Relaxed structures from a DFT study of atomic H adsorbed on Rh(111) precovered with 6.0 O per nm²

They can include metastable forms and reference structures, such as a clean host or a free molecule. Learned potentials proposed many of the starting structures, and made any amorphous part.

A slab (HO6Rh64), relaxed in rev-vdW-DF2 with the first 32 atoms held:
71
Lattice="10.7803 0 0 -5.3901 9.336 0 0 0 20" pbc="T T F"
Rh 0 1.556 6
Rh 2.695 1.556 6
Rh 5.39 1.556 6
Rh 8.085 1.556 6
Rh -1.347 3.89 6
Rh 1.347 3.89 6
Rh 4.043 3.89 6
Rh 6.738 3.89 6
Rh -2.695 6.224 6
Rh 0 6.224 6
Rh 2.695 6.224 6
Rh 5.39 6.224 6
Rh -4.043 8.558 6
Rh -1.348 8.558 6
Rh 1.348 8.558 6
Rh 4.043 8.558 6
Rh 1.347 0.778 8.2
Rh 4.043 0.778 8.2
Rh 6.738 0.778 8.2
Rh 9.433 0.778 8.2
Rh 0 3.112 8.2
Rh 2.695 3.112 8.2
Rh 5.39 3.112 8.2
Rh 8.085 3.112 8.2
Rh -1.347 5.446 8.2
Rh 1.347 5.446 8.2
Rh 4.043 5.446 8.2
Rh 6.738 5.446 8.2
Rh -2.695 7.78 8.2
Rh 0 7.78 8.2
Rh 2.695 7.78 8.2
Rh 5.39 7.78 8.2
Rh 5.393 0.002 10.338
Rh 4.041 2.336 10.34
Rh 9.425 2.332 10.335
Rh 2.69 4.674 10.347
Rh 8.083 4.661 10.337
Rh 1.348 6.999 10.346
Rh 4.044 7.003 10.31
Rh 2.706 0.006 10.399
Rh 1.342 2.323 10.385
Rh 6.743 2.333 10.406
Rh -0.017 4.653 10.422
Rh 5.384 4.662 10.394
Rh -1.354 6.998 10.392
Rh 6.728 6.992 10.374
Rh 2.697 9.326 10.405
Rh 5.386 9.334 10.389
Rh 8.025 1.501 12.599
Rh -0.039 1.558 12.61
Rh 5.412 1.572 12.613
Rh 1.359 3.941 12.577
Rh 4.035 3.895 12.584
Rh 6.66 3.865 12.597
Rh -2.74 6.248 12.576
Rh 0.047 6.206 12.579
Rh 2.707 6.231 12.579
Rh 5.363 6.217 12.585
Rh -4.022 8.537 12.555
Rh 4.02 8.513 12.634
Rh 1.342 8.558 12.589
Rh 2.653 1.565 12.696
Rh -1.312 3.916 12.712
Rh -1.372 8.517 12.7
H 0.102 0.015 13.551
O 9.35 2.255 13.844
O 7.946 4.733 13.809
O 4.11 0.821 13.854
O 2.675 3.227 13.865
O 4.02 6.934 13.868
O 0.082 7.709 13.862

A slab (HO6Rh64), relaxed in rev-vdW-DF2 with the first 32 atoms held:
71
Lattice="10.7803 0 0 -5.3901 9.336 0 0 0 20" pbc="T T F"
Rh 0 1.556 6
Rh 2.695 1.556 6
Rh 5.39 1.556 6
Rh 8.085 1.556 6
Rh -1.347 3.89 6
Rh 1.347 3.89 6
Rh 4.043 3.89 6
Rh 6.738 3.89 6
Rh -2.695 6.224 6
Rh 0 6.224 6
Rh 2.695 6.224 6
Rh 5.39 6.224 6
Rh -4.043 8.558 6
Rh -1.348 8.558 6
Rh 1.348 8.558 6
Rh 4.043 8.558 6
Rh 1.347 0.778 8.2
Rh 4.043 0.778 8.2
Rh 6.738 0.778 8.2
Rh 9.433 0.778 8.2
Rh 0 3.112 8.2
Rh 2.695 3.112 8.2
Rh 5.39 3.112 8.2
Rh 8.085 3.112 8.2
Rh -1.347 5.446 8.2
Rh 1.347 5.446 8.2
Rh 4.043 5.446 8.2
Rh 6.738 5.446 8.2
Rh -2.695 7.78 8.2
Rh 0 7.78 8.2
Rh 2.695 7.78 8.2
Rh 5.39 7.78 8.2
Rh 5.384 0.001 10.33
Rh 8.084 0.002 10.345
Rh 4.042 2.34 10.347
Rh 2.695 4.668 10.347
Rh 8.08 4.67 10.331
Rh 1.34 7.002 10.349
Rh 6.734 6.996 10.334
Rh 2.688 -0.001 10.386
Rh -1.346 2.342 10.359
Rh 1.354 2.334 10.415
Rh 6.739 2.332 10.397
Rh -0.001 4.657 10.379
Rh 5.389 4.669 10.405
Rh -1.365 6.989 10.416
Rh 4.038 7.002 10.415
Rh -5.386 9.332 10.359
Rh 1.314 8.568 12.54
Rh -0.034 1.549 12.598
Rh 5.435 1.536 12.602
Rh 8.063 1.535 12.59
Rh 6.678 3.828 12.6
Rh -1.379 3.903 12.564
Rh 4.055 3.905 12.608
Rh 2.686 6.236 12.635
Rh 5.325 6.197 12.602
Rh -0.011 6.258 12.574
Rh -4.045 8.544 12.566
Rh -1.314 8.534 12.567
Rh 4.028 8.584 12.615
Rh 2.654 1.514 12.691
Rh 1.282 3.863 12.689
Rh -2.672 6.244 12.715
H 2.655 7.816 13.548
O 4.13 0.707 13.843
O 8.034 4.543 13.829
O 6.602 7.047 13.829
O 9.421 0.82 13.872
O 2.76 3.143 13.851
O 1.284 5.503 13.858

A slab (HO6Rh64), relaxed in rev-vdW-DF2 with the first 32 atoms held:
71
Lattice="10.7803 0 0 -5.3901 9.336 0 0 0 20" pbc="T T F"
Rh 0 1.556 6
Rh 2.695 1.556 6
Rh 5.39 1.556 6
Rh 8.085 1.556 6
Rh -1.347 3.89 6
Rh 1.347 3.89 6
Rh 4.043 3.89 6
Rh 6.738 3.89 6
Rh -2.695 6.224 6
Rh 0 6.224 6
Rh 2.695 6.224 6
Rh 5.39 6.224 6
Rh -4.043 8.558 6
Rh -1.348 8.558 6
Rh 1.348 8.558 6
Rh 4.043 8.558 6
Rh 1.347 0.778 8.2
Rh 4.043 0.778 8.2
Rh 6.738 0.778 8.2
Rh 9.433 0.778 8.2
Rh 0 3.112 8.2
Rh 2.695 3.112 8.2
Rh 5.39 3.112 8.2
Rh 8.085 3.112 8.2
Rh -1.347 5.446 8.2
Rh 1.347 5.446 8.2
Rh 4.043 5.446 8.2
Rh 6.738 5.446 8.2
Rh -2.695 7.78 8.2
Rh 0 7.78 8.2
Rh 2.695 7.78 8.2
Rh 5.39 7.78 8.2
Rh 1.342 2.335 10.333
Rh 6.739 2.336 10.347
Rh 0.004 4.661 10.339
Rh -4.041 6.999 10.334
Rh 4.036 7.001 10.338
Rh 0.006 0.003 10.383
Rh 2.687 0 10.389
Rh 5.383 0.006 10.39
Rh 8.091 0 10.372
Rh -1.346 2.336 10.405
Rh 4.045 2.323 10.382
Rh 2.689 4.644 10.399
Rh -2.695 4.668 10.398
Rh 5.387 4.679 10.363
Rh -1.341 6.996 10.35
Rh 1.345 7.002 10.39
Rh 2.68 6.197 12.528
Rh 8.106 1.545 12.602
Rh -0.033 1.558 12.595
Rh 2.661 1.567 12.577
Rh -1.43 3.875 12.599
Rh 4.055 3.933 12.57
Rh 6.738 3.959 12.607
Rh -2.7 6.207 12.585
Rh 0.024 6.237 12.578
Rh 5.353 6.241 12.592
Rh -1.364 8.542 12.579
Rh 1.315 8.544 12.612
Rh 4.071 8.558 12.605
Rh 5.346 1.541 12.699
Rh 1.377 3.901 12.726
Rh -4.039 8.537 12.69
H 2.647 7.724 13.544
O 5.379 3.226 13.849
O -0.143 4.723 13.817
O 6.796 0.765 13.861
O 1.324 2.226 13.864
O -2.609 7.721 13.868
O 5.327 7.733 13.881
